Relaxed crystal structures

MnFeCo14 (Cmmm), relaxed in r2SCAN:
{"group": "Cmmm", "cell": {"a": 5.633, "b": 7.957, "c": 7.968}, "sites": [["Mn", "2a", 0, 0, 0], ["Fe", "2b", 0.5, 0, 0], ["Co", "2c", 0.5, 0, 0.5], ["Co", "2d", 0, 0, 0.5], ["Co", "4e", 0.25, 0.25, 0], ["Co", "4f", 0.25, 0.25, 0.5], ["Co", "8n", 0, 0.2489, 0.251], ["Co", "8o", 0.2532, 0, 0.2528]]}

Ce2Co3Ru (R-3m), relaxed in r2SCAN:
{"group": "R-3m", "cell": {"a": 4.883, "c": 14.025}, "sites": [["Ce", "6c", 0, 0, 0.3786], ["Co", "9d", 0.5, 0, 0.5], ["Ru", "3a", 0, 0, 0]]}
